Relaxed structures: amorphous Co43Fe34B23

A learned potential made each cell by melting and quenching, and DFT then relaxed it at 0 K.

A cell of the glass, with its volume free (23 B, 43 Co and 34 Fe atoms), relaxed in r2SCAN:
100
Lattice="9.9737 0 0 0 9.9737 0 0 0 9.9737" pbc="T T T"
Co 7.074 6.446 0.082
Co 4.904 0.035 0.339
Fe 7.812 0.216 0.322
B 0.369 3.18 0.328
Fe 4.934 4.966 0.45
Co 2.249 7.638 0.395
Co 9.397 7.644 0.366
Fe 2.288 0.387 0.485
B 0.055 9.479 0.509
Fe 2.066 4.881 0.571
Fe 3.95 2.56 0.683
Fe 8.253 2.62 0.717
B 3.699 6.466 1.341
B 7.898 7.082 1.734
Co 6.547 8.602 1.737
Fe 1.901 2.679 1.783
Fe 9.962 1.068 1.858
B 3.836 0.796 1.969
Fe 7.741 4.967 2.038
Co 5.945 1.216 2.1
Fe 3.923 8.59 2.121
B 7.901 0.665 2.209
Fe 5.854 3.574 2.222
Fe 9.804 6.227 2.157
Co 1.197 8.841 2.179
Co 5.65 6.426 2.25
Co 9.842 3.703 2.408
Fe 3.554 4.62 2.548
Co 2.046 6.684 2.529
Fe 8.89 8.788 2.522
B 1.462 4.823 2.811
Co 7.924 2.444 3.032
Co 3.918 2.426 3.173
B 3.874 6.59 3.198
Co 2.271 0.71 3.321
B 0.669 2.033 3.501
B 5.857 8.426 3.594
Fe 7.448 7 3.777
Co 4.73 0.089 3.948
Co 7.267 0.07 3.936
Co 0.311 7.538 4.198
Co 2.572 8.388 4.19
Fe 0.076 0.148 4.254
Co 1.845 3.451 4.267
Co 5.165 5.094 4.305
Co 5.808 2.621 4.452
Fe 7.561 4.328 4.494
Fe 9.905 5.223 4.458
Fe 2.487 5.76 4.684
Co 4.629 7.415 4.795
B 7.651 1.854 4.866
B 3.774 3.752 4.87
B 8.536 8.672 4.902
Co 9.518 2.769 4.968
B 1.363 1.64 5.251
B 2.061 0.003 5.366
Co 3.509 1.73 5.46
Co 6.476 8.612 5.689
Co 8.587 6.727 5.85
B 0.774 4.088 6.031
Co 8.48 0.518 6.137
Fe 6.003 1.013 6.089
Fe 6.41 5.904 6.128
Fe 4.149 9.604 6.232
Fe 0.313 8.705 6.3
Co 7.461 2.942 6.487
Co 3.865 5.547 6.475
Fe 2.546 7.934 6.501
Fe 5.13 3.524 6.645
Co 2.521 3.417 6.712
Fe 1.07 6.157 6.669
B 8.222 8.512 6.682
Fe 8.942 4.616 6.988
Co 0.229 2.393 7.18
Co 4.805 7.61 7.253
Fe 2.022 0.704 7.355
B 9.944 0.44 7.561
B 6.142 2.094 7.829
Co 6.983 7.578 7.896
Co 4.145 1.557 8.109
Co 9.321 6.865 8.127
B 7.652 5.76 8.191
Co 6.095 9.808 8.173
Co 8.034 1.579 8.288
Co 5.514 5.625 8.291
Co 0.966 4.535 8.418
Co 8.675 9.217 8.44
Fe 2.982 6.363 8.549
Co 3.735 4.043 8.641
Fe 1.052 8.694 8.646
Fe 3.527 9.053 8.649
B 9.272 3.153 8.822
Fe 7.024 3.924 8.771
Co 2.044 2.501 9.131
Co 0.133 1.195 9.398
B 0.881 6.467 9.37
B 6.866 8.505 9.66
Fe 6.04 2.041 9.812
Fe 9.126 5.004 9.905
Co 4.931 7.536 9.913

A cell of the glass, with its volume free (23 B, 43 Co and 34 Fe atoms), relaxed in r2SCAN:
100
Lattice="9.9956 0 0 0 9.9956 0 0 0 9.9956" pbc="T T T"
Fe 4.717 7.255 0.026
Fe 4.127 1.829 0.219
Co 6.836 1.735 0.275
Fe 3.422 9.382 0.273
B 3.544 3.908 0.548
B 9.906 8.438 0.606
Co 9.055 0.319 0.719
Co 5.593 3.803 0.655
B 8.726 7.02 0.664
Fe 6.739 8.665 0.727
B 5.519 0.387 0.829
Co 9.39 4.984 0.776
Co 6.918 5.927 0.786
Fe 1.564 3.157 0.977
Co 2.181 5.462 0.971
B 7.696 3.927 1.053
B 0.573 1.418 1.716
Co 4.453 5.506 1.817
Co 2.783 1.14 1.914
Fe 0.634 6.925 1.928
Co 3.06 7.634 1.872
B 7.082 2.648 2.046
B 5.174 7.478 1.994
Co 1.134 9.379 1.956
Fe 9.101 2.917 2.324
Fe 7.216 0.525 2.358
Co 5.273 1.929 2.395
Fe 4.666 9.513 2.377
Fe 8.793 8.5 2.529
Co 3.414 3.538 2.634
Co 8.335 6.146 2.735
B 6.014 6.25 2.835
Co 6.574 4.326 2.933
Fe 0.779 4.499 2.998
Co 9.508 0.85 3.354
B 1.835 7.838 3.448
Fe 6.583 8.153 3.352
B 3.775 1.389 3.607
Fe 2.587 5.831 3.591
Fe 1.581 1.905 3.714
Co 2.777 9.544 3.909
Fe 4.27 7.636 4.13
Fe 7.407 2.34 4.153
Co 0.279 6.551 4.203
B 6.858 6.071 4.325
Co 4.795 5.31 4.42
Co 0.327 8.89 4.375
Fe 5.469 0.305 4.505
Fe 7.861 9.781 4.604
Fe 5.015 2.804 4.741
Co 9.942 3.117 4.777
Co 8.502 4.819 4.807
Co 2.758 3.74 4.956
B 6.508 4.319 4.969
Co 8.295 7.453 5.085
Co 3.188 1.309 5.494
Co 2.226 7.495 5.515
B 3.052 5.571 5.814
Fe 6.121 8.179 5.798
B 7 1.207 5.906
Co 0.933 5.149 5.938
Co 9.009 1.465 5.978
B 9.461 9.498 6.046
Co 3.999 9.143 6.128
Fe 1.58 9.754 6.247
Co 7.03 3.183 6.519
Fe 6.779 5.786 6.453
B 8.926 5.94 6.463
Fe 1.359 2.479 6.599
Co 4.713 4.306 6.64
Co 4.503 6.693 6.675
Co 5.261 1.268 6.763
B 3.555 2.707 6.83
Co 9.994 7.769 6.956
Co 7.726 9.444 7.031
B 2.622 4.371 7.092
B 7.933 7.424 7.096
Co 9.282 3.659 7.342
B 0.169 5.787 7.669
Co 2.125 6.468 7.679
Fe 9.972 0.624 7.954
Fe 3.109 0.732 7.991
Fe 7.661 1.547 8.14
Co 3.665 8.242 8.173
Fe 6.278 7.63 8.322
Fe 5.378 2.849 8.434
B 0.901 2.469 8.617
Co 5.863 5.334 8.578
Co 8.366 6.113 8.562
Co 2.823 3.049 8.692
Fe 5.575 9.962 8.745
Co 0.942 4.467 8.888
Fe 1.399 8.829 8.931
Co 7.603 3.907 9.033
Fe 3.634 5.308 8.985
Co 8.54 8.56 9.094
Fe 0.522 6.74 9.494
B 2.576 7.233 9.76
Fe 1.5 0.975 9.909
Fe 9.365 2.542 9.925

A cell of the glass, with its volume free (23 B, 43 Co and 34 Fe atoms), relaxed in r2SCAN:
100
Lattice="9.9772 0 0 0 9.9772 0 0 0 9.9772" pbc="T T T"
Fe 8.302 1.999 0.099
B 0.464 1.353 0.153
Fe 4.357 1.304 0.402
Co 0.258 3.393 0.51
Co 0.688 7.893 0.492
B 6.879 3.6 0.641
B 5.58 9.644 0.575
Fe 8.349 7.193 0.817
B 1.895 6.321 1.005
Co 2.253 2.009 1.057
Co 2.512 4.332 1.268
Co 7.497 9.889 1.345
Co 6.532 5.603 1.362
Co 3.479 9.266 1.395
Fe 4.803 3.709 1.471
Co 0.091 5.592 1.458
Co 3.865 6.505 1.472
Fe 5.785 7.855 1.55
Co 1.071 0.058 1.782
Fe 8.363 3.892 2.035
B 9.453 8.841 2.064
Co 9.36 1.516 2.203
Fe 6.637 2.113 2.287
Fe 1.733 7.929 2.493
Co 5.567 9.883 2.681
Co 0.781 3.446 2.785
B 8.056 5.935 2.76
Co 3.966 1.553 2.881
B 1.879 1.606 2.951
Fe 7.745 8.171 3.11
Fe 1.905 5.664 3.157
B 9.558 5.015 3.411
Fe 4.327 5.24 3.395
Fe 4.02 7.978 3.53
B 4.915 3.138 3.562
Co 6.621 4.237 3.61
Co 6.122 6.624 3.594
Co 9.754 7.04 3.607
Co 7.9 0.509 3.736
Fe 2.804 3.469 3.919
Co 2.421 9.887 3.916
Fe 0.101 9.34 4.192
Co 8.863 3.14 4.295
B 4.383 0.141 4.398
Co 5.929 1.727 4.694
Fe 0.991 2.002 4.776
Co 2.036 7.443 4.82
Co 5.886 8.855 4.773
Fe 8.109 5.777 4.937
B 2.916 5.321 5.136
Fe 0.767 4.841 5.169
Fe 3.44 1.659 5.477
Co 4.748 4.107 5.458
B 6.584 7.048 5.529
Co 8.133 8.466 5.48
Co 4.507 6.635 5.599
B 7.064 0.195 5.707
Fe 8.913 1.185 5.791
Fe 7.193 3.552 5.845
Co 3.685 8.894 5.992
Fe 0.019 7.091 6.133
Co 1.487 9.788 6.206
B 9.601 9.176 6.624
Co 5.305 0.414 6.715
B 6.908 1.602 6.748
B 1.531 1.776 6.74
Fe 2.527 3.682 6.665
Co 9.896 3.107 6.754
Fe 2.183 6.408 6.943
Co 6.332 5.6 7.002
Co 5.968 8.122 7.147
Fe 8.613 5.121 7.246
B 0.743 4.92 7.325
Fe 5.175 2.832 7.384
B 4.016 7.467 7.513
Fe 7.905 9.858 7.646
Co 4.064 5.293 7.701
B 2.622 8.727 7.703
Fe 3.21 1.08 7.832
Co 8.284 7.493 7.791
Co 0.14 0.809 8.008
Co 7.532 2.981 8.111
Co 0.707 8.372 8.109
B 9.815 4.05 8.624
Fe 1.445 2.606 8.683
Fe 4.399 9.133 8.841
Fe 6.248 0.832 8.928
Co 0.067 6.257 8.887
B 7.213 6.248 8.971
Co 1.928 4.935 9.056
Co 3.71 3.216 9.176
Co 5.868 4.616 9.201
Fe 5.182 6.84 9.258
Fe 2.752 7.265 9.309
Co 6.869 8.462 9.405
Fe 1.972 9.889 9.521
B 5.756 2.685 9.672
Co 8.299 4.738 9.753
B 3.926 5.186 9.841
Fe 9.219 9.601 9.868

A cell of the glass, with its volume free (23 B, 43 Co and 34 Fe atoms), relaxed in r2SCAN:
100
Lattice="9.987 0 0 0 9.987 0 0 0 9.987" pbc="T T T"
B 5.583 1.161 0.431
B 8.815 1.571 0.66
Fe 7.899 7.71 0.712
Co 2.449 1.967 0.758
B 0.459 2.375 0.794
Co 4.374 9.646 0.799
Co 0.339 0.21 0.934
B 3.389 3.801 0.962
Fe 5.325 4.633 1.368
Fe 7.59 5.245 1.395
Co 6.724 9.736 1.409
Fe 6.94 2.56 1.475
Fe 3.081 5.911 1.471
Co 5.591 7.229 1.503
Co 1.372 4.13 1.589
Co 1.641 7.85 1.638
Co 9.803 6.057 1.695
B 9.555 8.174 1.86
Co 4.548 2.11 1.975
B 3.691 7.991 1.993
Fe 2.625 0.034 2.234
Fe 9.103 3.411 2.254
Fe 8.461 0.954 2.802
Fe 0.812 1.757 2.759
Co 3.537 4.063 2.984
B 6.345 5.824 2.965
B 2.822 2.043 3.104
Fe 7.504 7.588 3.11
Co 0.47 9.355 3.148
Co 4.969 8.994 3.229
B 0.248 4.779 3.4
B 6.982 9.56 3.447
Co 1.94 5.867 3.508
Fe 4.422 6.409 3.485
B 3.958 0.769 3.645
Fe 5.973 1.26 3.551
Co 5.865 3.944 3.567
B 7.539 2.804 3.709
Fe 8.239 5.163 3.813
Fe 0.007 7.105 3.768
Co 2.686 8.319 3.936
Co 1.695 3.472 4.144
B 9.858 0.796 4.436
Co 9.432 2.836 4.65
Fe 1.997 0.794 4.709
Co 8.547 9.239 4.765
Co 3.997 2.496 4.887
B 6.079 2.532 5.048
Co 6.205 5.941 5.096
Co 6.372 8.642 5.201
Fe 7.701 1.301 5.312
Fe 3.468 4.942 5.403
Co 0.661 8.729 5.396
Co 4.334 0.045 5.543
Co 0.174 5.098 5.506
B 5.285 3.93 5.657
Fe 7.503 3.918 5.733
Fe 1.914 6.84 5.709
Fe 4.312 7.514 5.71
Fe 8.406 7.035 5.751
B 2.586 9.032 5.923
Co 9.923 0.9 6.412
Fe 1.367 2.885 6.394
B 9.127 8.928 6.788
B 1.75 4.933 6.885
Co 2.588 0.931 7.048
B 5.44 9.182 7.006
Co 6.316 7.35 7.141
Fe 6.108 2.462 7.166
Fe 7.257 0.014 7.288
Co 3.676 3.336 7.312
Fe 5.384 5.112 7.317
Co 7.93 5.417 7.409
Co 8.598 2.525 7.526
Co 0.33 6.75 7.555
Fe 1.15 9.11 7.583
Fe 3.575 8.607 7.69
Co 2.958 6.198 7.754
Co 0.103 4.359 7.927
Fe 4.749 0.773 8.294
Co 8.259 7.86 8.28
B 4.789 6.902 8.358
Co 9.25 0.163 8.618
Fe 0.788 1.836 8.726
B 2.962 1.886 8.757
B 1.927 7.68 8.799
Fe 2.143 3.86 9.098
Fe 6.855 3.966 9.14
Fe 5.85 8.679 9.154
Co 7.197 1.445 9.322
Co 4.205 5.171 9.426
Co 8.99 5.83 9.443
Co 6.495 6.272 9.356
Fe 4.702 2.811 9.549
Fe 2.296 9.772 9.538
B 7.736 9.456 9.581
Co 1.41 5.98 9.761
Co 0.14 8.078 9.778
Co 9.021 3.473 9.86
Co 3.6 7.552 9.88
